Relaxed crystal structures

Y3Co8Ge (P63/mmc), relaxed in r2SCAN:
{"group": "P6_3/mmc", "cell": {"a": 5.109, "c": 15.712}, "sites": [["Y", "2c", "1/3", "2/3", 0.25], ["Y", "4f", "1/3", "2/3", 0.0374], ["Co", "2a", 0, 0, 0], ["Co", "2b", 0, 0, 0.25], ["Ge", "2d", "1/3", "2/3", 0.75], ["Co", "12k", 0.8359, 0.6718, 0.127]]}

CoNi6Ge (Fm-3m), relaxed in r2SCAN:
{"group": "Fm-3m", "cell": {"a": 7.03}, "sites": [["Ge", "4a", 0, 0, 0], ["Co", "4b", 0.5, 0.5, 0.5], ["Ni", "24d", 0, 0.25, 0.25]]}

Ni6CuGe (Fm-3m), relaxed in r2SCAN:
{"group": "Fm-3m", "cell": {"a": 7.037}, "sites": [["Ge", "4a", 0, 0, 0], ["Cu", "4b", 0.5, 0.5, 0.5], ["Ni", "24d", 0, 0.25, 0.25]]}

Mn3Fe2Ge3 (P63/mcm), relaxed in r2SCAN:
{"group": "P6_3/mcm", "cell": {"a": 7.183, "c": 4.895}, "sites": [["Fe", "4d", "1/3", "2/3", 0], ["Mn", "6g", 0.2432, 0, 0.25], ["Ge", "6g", 0.6061, 0, 0.25]]}

Mn5GeSi2 (Cmcm), relaxed in r2SCAN:
{"group": "Cmcm", "cell": {"a": 12.206, "b": 7.015, "c": 4.877}, "sites": [["Mn", "8e", 0.3302, 0, 0], ["Mn", "4c", 0, 0.2348, 0.25], ["Mn", "8g", 0.125, 0.8814, 0.25], ["Ge", "4c", 0, 0.6051, 0.25], ["Si", "8g", 0.3004, 0.7011, 0.25]]}

Fe5GeSi2 (Cmcm), relaxed in r2SCAN:
{"group": "Cmcm", "cell": {"a": 12.084, "b": 6.746, "c": 4.694}, "sites": [["Fe", "8e", 0.3317, 0, 0], ["Fe", "4c", 0, 0.1652, 0.25], ["Fe", "8g", 0.1257, 0.8811, 0.25], ["Ge", "4c", 0, 0.6056, 0.25], ["Si", "8g", 0.2987, 0.7005, 0.25]]}

Mn2Fe3GeSi2 (Cmcm), relaxed in r2SCAN:
{"group": "Cmcm", "cell": {"a": 11.751, "b": 7.091, "c": 4.724}, "sites": [["Fe", "8e", 0.3237, 0, 0], ["Fe", "4c", 0, 0.2476, 0.25], ["Mn", "8g", 0.116, 0.8916, 0.25], ["Ge", "4c", 0, 0.6, 0.25], ["Si", "8g", 0.3019, 0.707, 0.25]]}

Mn3Fe2GaGe2 (Cmcm), relaxed in r2SCAN:
{"group": "Cmcm", "cell": {"a": 12.523, "b": 7.149, "c": 4.879}, "sites": [["Fe", "8e", 0.3309, 0, 0], ["Mn", "4c", 0, 0.2339, 0.25], ["Mn", "8g", 0.1216, 0.8763, 0.25], ["Ga", "4c", 0, 0.5974, 0.25], ["Ge", "8g", 0.3036, 0.698, 0.25]]}

Sc4Co7Ge (P-3m1), relaxed in r2SCAN:
{"group": "P-3m1", "cell": {"a": 4.893, "c": 8.164}, "sites": [["Ge", "1a", 0, 0, 0], ["Co", "1b", 0, 0, 0.5], ["Co", "6i", 0.8296, 0.1704, 0.2537], ["Sc", "2d", "1/3", "2/3", 0.0704], ["Sc", "2d", "1/3", "2/3", 0.4384]]}
